Relaxed point defects in Ge8Se7S (P-1)

Each is one defect in a periodic cell, named by the atoms that it adds and removes. Nearby atoms may have rearranged, and its site needn't be the most stable one. Unless it was free, the lattice is the bulk crystal's, which may come from another functional.

Sc in place of one Ge atom (Ge47S6ScSe42, atomic moments summing to 0.5 μB), relaxed in r2SCAN+rVV10:
96
Lattice="-0.8652 -5.871 10.9001 -1.4199 9.7023 10.9133 -12.9296 -7.7622 0.0018" pbc="T T T"
Ge -10.855 -5.869 1.326
Ge -4.288 -1.986 1.324
Ge -1.043 0.039 1.332
Ge -7.524 -3.961 1.392
Se -10.511 -6.338 3.846
Se -4.012 -2.477 3.82
Se -0.787 -0.524 3.846
Se -7.251 -4.383 3.913
Ge -10.3 -2.883 4.058
Ge -7.165 -0.995 4.075
Ge -3.839 0.898 4.102
Ge -0.577 2.793 4.052
Ge -8.03 -6.826 4.189
Sc -8.294 -2.621 6.539
Ge -12.274 -10.659 6.819
Ge -9.072 -8.679 6.844
Ge -5.792 -6.809 6.787
Ge -2.562 -4.853 6.791
Ge -11.446 -4.831 6.772
Ge -1.673 0.982 6.811
Ge -4.906 -0.857 6.879
Se -8.959 -5.198 6.964
Se -5.712 -3.258 6.996
Se -12.113 -7.289 7.057
Se -11.126 -1.491 7.111
Se -2.422 -1.43 7.099
Se -7.971 0.351 7.122
Se -4.731 2.432 7.06
Se -1.536 4.409 7.099
S -9.358 -8.137 9.208
Se -8.404 -2.453 9.247
S -13.992 -0.438 9.206
Se -12.54 -10.181 9.328
Se -6.151 -6.269 9.264
Se -11.682 -4.361 9.328
Se -2.913 -4.351 9.282
S -5.201 -0.444 9.274
Se -10.776 1.469 9.313
Se -1.98 1.46 9.315
Se -7.535 3.368 9.255
Se -4.305 5.342 9.335
Ge -11.736 -7.741 9.548
Ge -8.669 -5.801 9.469
Ge -5.431 -3.823 9.487
Ge -2.122 -1.938 9.598
Ge -4.501 1.875 9.587
Ge -1.252 3.906 9.612
Ge -10.872 -1.964 9.656
Ge -7.577 -0.073 9.686
Ge -10.754 -5.735 12.125
Ge -13.948 -7.83 12.23
Ge -7.61 -3.971 12.25
Ge -13.087 -1.995 12.224
Ge -4.262 -2.049 12.239
Ge -9.839 -0.024 12.245
Ge -6.608 1.986 12.281
Ge -3.499 3.839 12.263
Se -10.887 -9.307 12.519
Se -7.668 -7.38 12.524
Se -13.272 -5.364 12.496
Se -4.432 -5.413 12.495
Se -6.772 -1.56 12.516
Se -12.346 0.446 12.51
Se -3.52 0.384 12.53
Se -2.662 6.256 12.499
S -9.978 -3.459 12.551
S -1.17 -3.529 12.564
Se -9.11 2.417 12.566
S -5.881 4.291 12.622
Se -10.487 -6.322 14.681
Se -12.777 -2.501 14.735
Se -3.95 -2.542 14.736
Se -9.559 -0.556 14.741
Se -13.637 -8.376 14.76
Se -7.236 -4.484 14.781
Se -6.325 1.377 14.778
Se -3.115 3.337 14.761
Ge -10.283 -3.013 14.95
Ge -13.534 -4.916 15.003
Ge -7.079 -1.046 15.024
Ge -12.643 0.917 15.024
Ge -3.833 0.896 15.033
Ge -6.146 4.789 15.016
Ge -2.932 6.742 15.009
Ge -8.074 -3.03 17.634
Ge -14.571 -6.821 17.728
Ge -11.31 -4.91 17.72
Ge -4.898 -0.98 17.732
Se -14.418 -3.405 17.97
Se -11.198 -1.427 17.985
Se -7.985 0.477 17.995
Se -4.709 2.401 17.983
Ge -14.162 -3.986 20.46
Ge -10.89 -1.968 20.474
Ge -7.676 -0.057 20.486
Ge -4.316 1.889 20.479

Sc in place of one Ge atom (Ge47S6ScSe42, charge +1), relaxed in HSE06:
96
Lattice="-0.8652 -5.871 10.9001 -1.4199 9.7023 10.9133 -12.9296 -7.7622 0.0018" pbc="T T T"
Ge -10.871 -5.843 1.334
Ge -7.554 -3.936 1.328
Ge -4.286 -1.991 1.336
Ge -1.042 0.055 1.348
Se -10.505 -6.343 3.83
Se -7.245 -4.413 3.815
Se -4.027 -2.489 3.823
Se -0.797 -0.518 3.828
Ge -10.319 -2.983 4.085
Ge -7.077 -0.958 4.059
Ge -3.932 0.926 4.063
Ge -0.579 2.803 4.056
Ge -12.259 -10.678 6.803
Ge -5.787 -6.796 6.798
Ge -11.366 -4.854 6.799
Ge -8.211 -2.88 6.825
Sc -5.135 -0.572 6.848
Ge -1.652 1.051 6.825
Ge -9.063 -8.682 6.871
Se -5.715 -3.19 7.011
Se -2.554 -1.3 7.006
Se -12.102 -7.277 7.071
Se -8.875 -5.333 7.056
Se -11.25 -1.434 7.095
Se -7.848 0.431 7.117
Se -4.74 2.298 7.126
Se -1.493 4.41 7.103
S -9.35 -8.208 9.229
S -14.024 -0.434 9.235
Se -12.609 -10.174 9.278
Se -6.094 -6.267 9.273
Se -11.667 -4.353 9.309
Se -2.9 -4.322 9.252
Se -8.446 -2.433 9.342
S -5.219 -0.445 9.321
Se -10.739 1.44 9.262
Se -1.943 1.45 9.34
Se -7.534 3.418 9.32
Se -4.291 5.311 9.265
Ge -8.619 -5.903 9.54
Ge -5.395 -3.807 9.474
Ge -2.181 -1.882 9.479
Ge -11.738 -7.781 9.56
Ge -10.943 -1.923 9.601
Ge -1.23 3.892 9.611
Ge -7.592 -0.041 9.672
Ge -4.452 1.834 9.674
Ge -13.957 -7.847 12.243
Ge -7.643 -3.89 12.16
Ge -13.101 -1.998 12.243
Ge -9.857 -0.032 12.238
Ge -10.708 -5.804 12.257
Ge -4.284 -2.048 12.268
Ge -6.599 1.994 12.277
Ge -3.484 3.842 12.277
Se -10.912 -9.299 12.485
Se -7.655 -7.373 12.517
Se -13.222 -5.409 12.538
Se -4.432 -5.417 12.53
Se -6.781 -1.499 12.489
Se -12.358 0.437 12.506
Se -3.535 0.381 12.54
Se -9.117 2.403 12.523
Se -2.672 6.254 12.519
S -10.011 -3.487 12.566
S -1.184 -3.521 12.584
S -5.855 4.284 12.618
Se -13.676 -8.372 14.726
Se -7.264 -4.398 14.667
Se -12.784 -2.506 14.731
Se -9.576 -0.562 14.721
Se -10.416 -6.406 14.771
Se -3.977 -2.577 14.776
Se -6.342 1.401 14.756
Se -3.104 3.321 14.763
Ge -10.283 -3.01 14.934
Ge -13.538 -4.922 15.018
Ge -7.092 -1.032 14.983
Ge -12.654 0.927 15.013
Ge -3.855 0.903 15.029
Ge -9.431 2.87 15.019
Ge -6.175 4.77 14.985
Ge -2.953 6.758 15.018
Ge -11.323 -4.94 17.669
Ge -8.077 -2.975 17.747
Ge -4.814 -1.046 17.673
Ge -3.97 4.826 17.687
Ge -14.612 -6.759 17.772
Se -14.406 -3.422 17.97
Se -11.191 -1.432 18.001
Se -7.984 0.498 17.989
Se -4.706 2.391 17.968
Ge -14.133 -4.011 20.461
Ge -10.911 -1.985 20.478
Ge -7.641 -0.02 20.464
Ge -4.343 1.87 20.456

Sc in place of one Ge atom (Ge47S6ScSe42, atomic moments summing to 0.4 μB), loosely relaxed in HSE06:
96
Lattice="-0.8652 -5.871 10.9001 -1.4199 9.7023 10.9133 -12.9296 -7.7622 0.0018" pbc="T T T"
Ge -10.869 -5.846 1.33
Ge -7.549 -3.941 1.309
Ge -4.29 -1.99 1.319
Ge -1.048 0.049 1.338
Se -10.499 -6.348 3.829
Se -7.236 -4.408 3.815
Se -4.027 -2.477 3.803
Se -0.8 -0.519 3.826
Ge -10.302 -2.982 4.085
Ge -7.064 -0.968 4.067
Ge -3.928 0.919 4.078
Ge -0.593 2.809 4.052
Ge -12.264 -10.67 6.803
Ge -9.066 -8.674 6.845
Ge -5.805 -6.79 6.786
Ge -11.365 -4.851 6.785
Ge -8.221 -2.862 6.786
Ge -1.66 1.066 6.82
Sc -5.155 -0.553 6.865
Se -8.878 -5.333 7.045
Se -5.735 -3.184 6.994
Se -2.546 -1.289 6.994
Se -12.108 -7.269 7.072
Se -11.252 -1.425 7.106
Se -7.855 0.423 7.134
Se -1.508 4.422 7.098
Se -4.75 2.312 7.151
S -9.355 -8.191 9.212
Se -2.912 -4.304 9.237
S -14.028 -0.426 9.238
Se -12.62 -10.159 9.274
Se -6.1 -6.246 9.26
Se -11.668 -4.348 9.298
Se -8.446 -2.438 9.341
S -5.232 -0.427 9.344
Se -10.747 1.45 9.259
Se -1.953 1.464 9.341
Se -7.538 3.429 9.315
Se -4.294 5.322 9.27
Ge -8.624 -5.881 9.532
Ge -5.411 -3.78 9.477
Ge -2.197 -1.863 9.468
Ge -11.739 -7.764 9.565
Ge -10.934 -1.921 9.613
Ge -1.231 3.901 9.603
Ge -7.612 -0.049 9.702
Ge -4.458 1.858 9.72
Ge -13.961 -7.849 12.244
Ge -10.699 -5.803 12.248
Ge -7.641 -3.888 12.156
Ge -13.096 -2.007 12.245
Ge -9.845 -0.04 12.237
Ge -4.295 -2.047 12.257
Ge -6.591 1.975 12.284
Ge -3.491 3.827 12.272
Se -10.912 -9.3 12.478
Se -7.658 -7.372 12.512
Se -13.215 -5.412 12.534
Se -4.435 -5.414 12.519
Se -6.79 -1.495 12.495
Se -12.351 0.427 12.503
Se -3.542 0.383 12.538
Se -9.108 2.401 12.526
Se -2.668 6.249 12.513
S -10.013 -3.48 12.566
S -1.181 -3.525 12.581
S -5.854 4.267 12.623
Se -13.666 -8.373 14.726
Se -7.259 -4.4 14.683
Se -12.777 -2.513 14.733
Se -9.568 -0.577 14.734
Se -10.407 -6.412 14.765
Se -3.984 -2.57 14.759
Se -6.339 1.403 14.77
Se -3.105 3.316 14.765
Ge -10.267 -3.025 14.938
Ge -13.538 -4.928 15.016
Ge -7.085 -1.045 15.013
Ge -12.653 0.923 15.01
Ge -3.856 0.895 15.039
Ge -9.415 2.872 15.018
Ge -6.166 4.78 15.004
Ge -2.959 6.755 15.008
Ge -11.318 -4.936 17.664
Ge -8.083 -2.978 17.725
Ge -4.838 -1.034 17.677
Ge -3.977 4.828 17.678
Ge -14.613 -6.751 17.771
Se -14.409 -3.417 17.973
Se -11.199 -1.426 18.01
Se -7.988 0.499 17.988
Se -4.717 2.398 17.977
Ge -14.138 -4.001 20.468
Ge -10.909 -1.974 20.485
Ge -7.652 -0.012 20.476
Ge -4.347 1.881 20.47

Sb in place of one Ge atom (Ge47S6SbSe42, charge -1), relaxed in r2SCAN+rVV10:
96
Lattice="-0.8652 -5.871 10.9001 -1.4199 9.7023 10.9133 -12.9296 -7.7622 0.0018" pbc="T T T"
Ge -7.519 -3.944 1.221
Ge -10.851 -5.87 1.314
Ge -4.292 -1.982 1.304
Ge -1.054 0.034 1.333
Se -10.482 -6.352 3.819
Se -7.223 -4.433 3.772
Se -4.017 -2.483 3.806
Se -0.779 -0.533 3.837
Ge -10.268 -2.997 4.025
Ge -0.593 2.813 4.037
Ge -7.052 -1.032 4.05
Ge -3.895 0.935 4.115
Sb -8.198 -2.799 6.596
Ge -12.263 -10.664 6.815
Ge -9.053 -8.703 6.783
Ge -5.799 -6.799 6.756
Ge -2.563 -4.851 6.783
Ge -11.411 -4.817 6.811
Ge -1.683 1.027 6.808
Ge -4.941 -0.83 6.894
Se -8.902 -5.354 7.01
Se -12.121 -7.249 7.063
Se -5.641 -3.311 7.059
Se -11.203 -1.427 7.13
Se -2.447 -1.391 7.081
Se -7.971 0.44 7.105
Se -4.753 2.459 7.076
Se -1.525 4.431 7.09
S -9.347 -8.168 9.181
S -14.029 -0.411 9.245
Se -12.565 -10.175 9.305
Se -6.112 -6.297 9.265
Se -11.663 -4.347 9.322
Se -2.892 -4.332 9.289
S -5.221 -0.416 9.274
Se -10.771 1.471 9.323
Se -1.977 1.481 9.314
Se -7.542 3.445 9.318
Se -4.305 5.367 9.338
Se -8.407 -2.417 9.528
Ge -11.718 -7.751 9.569
Ge -8.624 -5.865 9.551
Ge -5.404 -3.86 9.609
Ge -2.135 -1.904 9.578
Ge -4.497 1.899 9.6
Ge -1.236 3.919 9.592
Ge -10.887 -1.91 9.677
Ge -7.616 0 9.652
Ge -13.947 -7.855 12.237
Ge -10.688 -5.812 12.225
Ge -7.616 -3.894 12.211
Ge -13.067 -2.03 12.244
Ge -4.295 -2.02 12.233
Ge -9.814 -0.088 12.241
Ge -3.478 3.824 12.242
Ge -6.573 1.943 12.265
Se -10.883 -9.311 12.416
Se -7.661 -7.372 12.424
Se -13.212 -5.417 12.514
Se -4.44 -5.41 12.499
Se -6.782 -1.488 12.547
Se -12.33 0.403 12.503
Se -3.524 0.403 12.517
Se -9.09 2.377 12.51
Se -2.642 6.243 12.499
S -9.999 -3.492 12.595
S -1.168 -3.535 12.561
S -5.848 4.258 12.595
Se -13.648 -8.376 14.73
Se -10.419 -6.427 14.722
Se -12.764 -2.518 14.746
Se -3.959 -2.527 14.723
Se -3.093 3.328 14.747
Se -7.245 -4.426 14.774
Se -9.55 -0.602 14.765
Se -6.312 1.394 14.782
Ge -13.527 -4.939 15.013
Ge -10.253 -3.053 14.972
Ge -12.629 0.912 15.011
Ge -3.819 0.892 15.031
Ge -9.391 2.85 14.994
Ge -6.145 4.759 14.971
Ge -2.946 6.736 14.994
Ge -7.06 -1.063 15.068
Ge -11.318 -4.886 17.717
Ge -8.11 -2.96 17.672
Ge -4.898 -0.97 17.738
Ge -14.57 -6.766 17.773
Se -14.423 -3.399 17.977
Se -11.194 -1.443 18.002
Se -7.979 0.478 17.968
Se -4.714 2.419 17.979
Ge -14.153 -3.98 20.489
Ge -10.901 -1.943 20.501
Ge -7.687 0.011 20.489
Ge -4.345 1.919 20.488

Sb in place of one Ge atom (Ge47S6SbSe42, atomic moments summing to 0.5 μB), relaxed in r2SCAN+rVV10:
96
Lattice="-0.8652 -5.871 10.9001 -1.4199 9.7023 10.9133 -12.9296 -7.7622 0.0018" pbc="T T T"
Sb -7.531 -3.964 1.229
Ge -10.884 -5.902 1.337
Ge -4.244 -1.994 1.344
Ge -1.042 0.025 1.346
Se -10.492 -6.358 3.841
Se -4.004 -2.507 3.839
Se -0.78 -0.531 3.851
Se -7.213 -4.452 3.95
Ge -3.873 0.923 4.122
Ge -0.606 2.825 4.058
Ge -10.325 -2.936 4.153
Ge -7.111 -0.987 4.178
Ge -12.284 -10.662 6.814
Ge -9.068 -8.678 6.828
Ge -5.803 -6.775 6.81
Ge -11.372 -4.826 6.815
Ge -2.575 -4.844 6.803
Ge -8.145 -2.89 6.825
Ge -1.68 1 6.807
Ge -4.947 -0.91 6.876
Se -12.107 -7.261 7.066
Se -8.88 -5.334 7.073
Se -5.657 -3.361 7.102
Se -11.242 -1.413 7.089
Se -2.443 -1.419 7.086
Se -7.975 0.487 7.061
Se -4.753 2.446 7.062
Se -1.528 4.422 7.084
S -9.357 -8.197 9.223
S -14.035 -0.407 9.241
S -5.233 -0.43 9.249
Se -12.557 -10.186 9.316
Se -6.106 -6.324 9.317
Se -2.867 -4.36 9.312
Se -11.675 -4.335 9.318
Se -8.428 -2.411 9.346
Se -10.777 1.477 9.3
Se -1.979 1.465 9.309
Se -7.549 3.44 9.287
Se -4.31 5.365 9.326
Ge -11.741 -7.758 9.56
Ge -8.626 -5.888 9.565
Ge -5.373 -3.882 9.602
Ge -10.921 -1.9 9.602
Ge -2.127 -1.924 9.582
Ge -7.614 0.013 9.576
Ge -4.502 1.88 9.572
Ge -1.252 3.908 9.584
Ge -13.977 -7.826 12.221
Ge -10.716 -5.794 12.228
Ge -7.613 -3.919 12.215
Ge -13.084 -2.012 12.227
Ge -4.289 -2.024 12.227
Ge -9.844 -0.053 12.214
Ge -3.494 3.845 12.236
Ge -6.587 1.967 12.253
Se -10.958 -9.304 12.493
Se -7.633 -7.33 12.517
Se -13.238 -5.39 12.508
Se -4.422 -5.423 12.516
Se -6.783 -1.509 12.506
Se -12.344 0.421 12.501
Se -3.543 0.408 12.511
Se -9.102 2.408 12.517
Se -2.655 6.256 12.504
S -9.99 -3.487 12.568
S -1.174 -3.538 12.579
S -5.88 4.283 12.591
Se -13.677 -8.358 14.722
Se -10.462 -6.378 14.749
Se -7.236 -4.439 14.745
Se -12.775 -2.504 14.728
Se -3.968 -2.53 14.724
Se -9.559 -0.572 14.72
Se -3.11 3.345 14.739
Se -6.335 1.406 14.766
Ge -10.271 -3.023 14.95
Ge -13.542 -4.92 15.013
Ge -7.069 -1.037 15.017
Ge -12.638 0.905 15.022
Ge -3.843 0.911 15.024
Ge -9.414 2.82 15.034
Ge -6.119 4.734 14.996
Ge -2.927 6.732 15.014
Ge -11.337 -4.871 17.699
Ge -8.106 -2.944 17.665
Ge -4.89 -0.985 17.722
Ge -14.608 -6.762 17.763
Se -14.428 -3.401 17.965
Se -11.202 -1.427 17.96
Se -7.99 0.493 17.958
Se -4.723 2.421 17.981
Ge -10.916 -1.952 20.435
Ge -7.672 0.002 20.44
Ge -14.166 -3.975 20.467
Ge -4.349 1.921 20.479

Sb in place of one Ge atom (Ge95S12SbSe84, charge +1), relaxed in r2SCAN+rVV10:
192
Lattice="-12.0643 -1.8912 -10.8983 -8.25 -15.557 -0.0076 -10.2244 9.7186 10.9189" pbc="T T T"
Ge -18.283 -15.597 -9.566
Ge -17.25 -9.601 -9.575
Ge -14.128 -7.739 -9.578
Ge -13.129 -1.86 -9.562
Se -17.49 -13.122 -9.298
Se -13.3 -5.333 -9.305
S -20.629 -15.113 -9.23
S -16.505 -7.309 -9.23
Se -17.88 -16.045 -7.064
Se -23.409 -14.094 -7.085
Se -20.206 -12.167 -7.087
Se -16.984 -10.176 -7.058
Se -13.748 -8.246 -7.067
Se -19.291 -6.311 -7.079
Se -16.081 -4.383 -7.079
Se -12.86 -2.419 -7.057
Ge -20.922 -14.622 -6.849
Ge -20.065 -8.724 -6.788
Ge -16.798 -6.83 -6.848
Ge -13.595 -4.854 -6.795
Ge -10.374 -2.924 -6.779
Ge -15.936 -0.954 -6.787
Ge -17.73 -12.599 -6.744
Ge -14.504 -10.651 -6.725
Ge -15.542 -12.573 -4.053
Ge -17.868 -8.678 -4.094
Ge -9.064 -8.698 -4.098
Ge -23.431 -6.745 -4.12
Ge -14.634 -6.746 -4.1
Ge -20.208 -4.791 -4.091
Ge -11.409 -4.803 -4.079
Ge -13.742 -0.903 -4.089
Ge -4.936 -0.923 -4.085
Ge -19.311 1.049 -4.097
Ge -10.515 1.03 -4.089
Ge -16.088 2.993 -4.074
Ge -21.135 -10.582 -4.033
Ge -12.328 -10.595 -4.03
Ge -17.007 -2.8 -4.029
Ge -8.203 -2.82 -4.031
Se -13.049 -13.044 -3.808
Se -18.635 -11.097 -3.809
Se -9.832 -11.115 -3.816
Se -24.17 -9.175 -3.827
Se -15.37 -9.183 -3.83
Se -20.941 -7.232 -3.837
Se -12.142 -7.244 -3.835
Se -17.721 -5.251 -3.802
Se -8.917 -5.268 -3.811
Se -14.511 -3.32 -3.805
Se -5.706 -3.339 -3.813
Se -20.044 -1.386 -3.821
Se -11.244 -1.404 -3.828
Se -8.02 0.541 -3.828
Se -16.822 0.553 -3.828
Se -13.597 2.527 -3.799
S -21.422 -10.1 -1.658
S -12.618 -10.117 -1.66
S -17.299 -2.317 -1.653
S -8.493 -2.339 -1.661
Se -10.253 -14.053 -1.599
Se -15.826 -12.097 -1.565
Se -26.975 -8.197 -1.594
Se -18.168 -8.216 -1.593
Se -9.364 -8.229 -1.597
Se -14.933 -6.256 -1.591
Se -6.126 -6.272 -1.597
Se -23.735 -6.245 -1.605
Se -20.498 -4.301 -1.581
Se -11.698 -4.319 -1.58
Se -5.238 -0.456 -1.589
Se -22.843 -0.418 -1.584
Se -14.042 -0.435 -1.588
Se -19.608 1.539 -1.583
Se -10.809 1.521 -1.583
Se -16.377 3.475 -1.57
Ge -26.24 -5.773 -1.357
Ge -22.977 -3.811 -1.353
Ge -12.754 -13.573 -1.311
Ge -18.324 -11.6 -1.306
Ge -9.513 -11.617 -1.321
Ge -23.799 -9.662 -1.322
Ge -14.995 -9.675 -1.324
Ge -20.687 -7.796 -1.333
Ge -11.883 -7.81 -1.331
Ge -17.43 -5.775 -1.307
Ge -8.627 -5.787 -1.313
Ge -14.192 -3.817 -1.307
Ge -5.385 -3.837 -1.316
Ge -19.67 -1.872 -1.323
Ge -10.873 -1.898 -1.324
Ge -16.558 -0.01 -1.325
Ge -7.757 -0.037 -1.324
Ge -22.105 2.023 -1.3
Ge -13.31 2.005 -1.3
Ge -18.871 3.971 -1.297
Ge -11.667 -11.706 1.315
Ge -17.232 -9.736 1.323
Ge -8.445 -9.733 1.307
Ge -13.978 -7.714 1.341
Ge -19.653 -5.825 1.34
Ge -10.864 -5.847 1.33
Sb -25.148 -3.902 1.298
Ge -16.332 -3.908 1.324
Ge -7.541 -3.923 1.318
Ge -13.099 -1.957 1.323
Ge -4.308 -1.976 1.32
Ge -21.835 -1.946 1.341
Ge -18.636 0.084 1.349
Ge -9.849 0.062 1.348
Ge -15.535 1.948 1.346
Ge -6.737 1.929 1.341
Ge -21.034 3.874 1.334
Ge -12.22 3.866 1.334
Ge -17.805 5.826 1.327
Ge -22.778 -7.709 1.358
Se -14.158 -11.206 1.59
Se -19.732 -9.253 1.607
Se -10.933 -9.265 1.605
Se -25.302 -7.279 1.625
Se -16.497 -7.294 1.607
Se -7.7 -7.299 1.602
Se -18.83 -3.408 1.6
Se -10.036 -3.427 1.586
Se -15.598 -1.473 1.608
Se -6.804 -1.488 1.602
Se -24.366 -1.403 1.631
Se -21.158 0.493 1.623
Se -12.367 0.483 1.61
Se -3.572 0.465 1.608
Se -14.715 4.37 1.6
Se -20.297 6.311 1.621
S -22.049 -5.393 1.688
S -13.242 -5.409 1.666
S -17.915 2.39 1.682
S -9.113 2.368 1.676
Se -16.939 -10.257 3.818
Se -13.719 -8.281 3.846
Se -19.298 -6.321 3.842
Se -10.495 -6.336 3.836
Se -16.024 -4.408 3.822
Se -21.602 -2.47 3.838
Se -12.813 -2.482 3.821
Se -6.366 1.438 3.843
Se -15.166 1.454 3.848
Se -20.713 3.375 3.832
Se -11.902 3.368 3.83
Se -17.501 5.316 3.823
Se -22.519 -8.268 3.854
Se -24.819 -4.418 3.887
Se -18.382 -0.485 3.854
Se -9.59 -0.506 3.851
Ge -13.525 -4.931 4.039
Ge -9.404 2.85 4.049
Ge -14.449 -10.724 4.094
Ge -20.024 -8.76 4.117
Ge -11.228 -8.769 4.121
Ge -25.622 -6.863 4.129
Ge -16.796 -6.822 4.106
Ge -22.279 -4.926 4.064
Ge -19.104 -2.926 4.105
Ge -10.321 -2.948 4.088
Ge -15.89 -0.981 4.117
Ge -7.097 -0.998 4.114
Ge -21.474 0.962 4.129
Ge -12.669 0.951 4.109
Ge -18.214 2.863 4.056
Ge -15.008 4.847 4.1
Ge -14.6 -6.784 6.798
Ge -20.182 -4.827 6.812
Ge -16.963 -2.879 6.821
Ge -10.47 1.014 6.809
Ge -16.054 2.955 6.811
Ge -12.825 4.9 6.829
Ge -13.747 -0.89 6.883
Ge -9.622 6.888 6.879
Se -17.692 -5.32 7.071
Se -14.465 -3.345 7.074
Se -11.247 -1.41 7.076
Se -16.788 0.517 7.077
Se -13.561 2.457 7.072
Se -10.336 4.438 7.105
Se -7.126 6.364 7.105
Se -12.663 8.295 7.089
Se -17.242 -2.395 9.324
S -14.042 -0.408 9.266
Se -13.114 5.379 9.333
S -9.916 7.365 9.256
Ge -17.435 -5.891 9.572
Ge -16.434 0.032 9.572
Ge -13.295 1.905 9.569
Ge -12.297 7.802 9.591

Sb in place of one Ge atom (Ge47S6SbSe42, charge +1), loosely relaxed in HSE06:
96
Lattice="-0.8652 -5.871 10.9001 -1.4199 9.7023 10.9133 -12.9296 -7.7622 0.0018" pbc="T T T"
Ge -10.892 -5.898 1.342
Sb -7.559 -3.914 1.314
Ge -4.232 -1.977 1.332
Ge -1.041 0.037 1.347
Se -10.503 -6.362 3.834
Se -4.002 -2.508 3.817
Se -0.789 -0.526 3.843
Se -7.215 -4.452 3.851
Ge -10.35 -2.912 4.148
Ge -3.867 0.932 4.104
Ge -0.604 2.833 4.053
Ge -7.125 -0.968 4.168
Ge -12.274 -10.672 6.818
Ge -5.785 -6.789 6.814
Ge -2.56 -4.852 6.806
Ge -11.373 -4.839 6.813
Ge -1.669 0.985 6.815
Ge -9.057 -8.691 6.883
Ge -8.144 -2.884 6.853
Ge -4.932 -0.912 6.871
Se -12.096 -7.272 7.068
Se -8.877 -5.325 7.061
Se -5.656 -3.357 7.098
Se -11.239 -1.416 7.086
Se -2.437 -1.429 7.089
Se -7.971 0.496 7.064
Se -4.742 2.44 7.064
Se -1.521 4.415 7.098
S -9.355 -8.208 9.248
S -14.034 -0.41 9.23
S -5.228 -0.43 9.23
Se -12.55 -10.187 9.309
Se -6.099 -6.328 9.299
Se -11.664 -4.35 9.312
Se -2.862 -4.367 9.302
Se -8.43 -2.412 9.331
Se -10.779 1.469 9.299
Se -1.974 1.451 9.305
Se -7.537 3.424 9.294
Se -4.3 5.363 9.314
Ge -8.614 -5.898 9.545
Ge -11.747 -7.766 9.551
Ge -5.361 -3.892 9.583
Ge -10.931 -1.918 9.575
Ge -2.12 -1.936 9.572
Ge -7.602 0.01 9.561
Ge -4.493 1.87 9.557
Ge -1.24 3.886 9.583
Ge -13.983 -7.799 12.212
Ge -10.731 -5.77 12.237
Ge -7.616 -3.919 12.232
Ge -13.093 -1.996 12.236
Ge -4.284 -2.015 12.232
Ge -9.859 -0.045 12.228
Ge -3.476 3.852 12.242
Ge -6.588 1.97 12.262
Se -10.96 -9.299 12.505
Se -7.634 -7.328 12.519
Se -13.244 -5.368 12.515
Se -4.418 -5.413 12.511
Se -6.783 -1.516 12.504
Se -12.351 0.436 12.515
Se -3.547 0.417 12.512
Se -9.108 2.401 12.532
Se -2.661 6.262 12.51
S -9.989 -3.48 12.586
S -1.175 -3.534 12.586
S -5.87 4.283 12.598
Se -13.687 -8.35 14.707
Se -10.471 -6.365 14.74
Se -7.234 -4.439 14.731
Se -12.779 -2.496 14.724
Se -3.965 -2.526 14.718
Se -9.564 -0.561 14.714
Se -6.334 1.397 14.749
Se -3.12 3.349 14.736
Ge -13.551 -4.904 15.01
Ge -10.284 -3.007 14.954
Ge -7.075 -1.036 14.996
Ge -12.655 0.906 15.022
Ge -3.842 0.915 15.014
Ge -9.443 2.811 15.022
Ge -6.092 4.74 14.963
Ge -2.928 6.741 15.011
Ge -11.334 -4.875 17.707
Ge -8.095 -2.945 17.694
Ge -4.872 -0.997 17.72
Ge -14.607 -6.771 17.767
Se -14.421 -3.405 17.97
Se -11.196 -1.436 17.991
Se -7.977 0.492 17.989
Se -4.712 2.417 17.98
Ge -10.908 -1.984 20.446
Ge -7.646 -0.019 20.447
Ge -14.168 -3.984 20.458
Ge -4.343 1.915 20.466
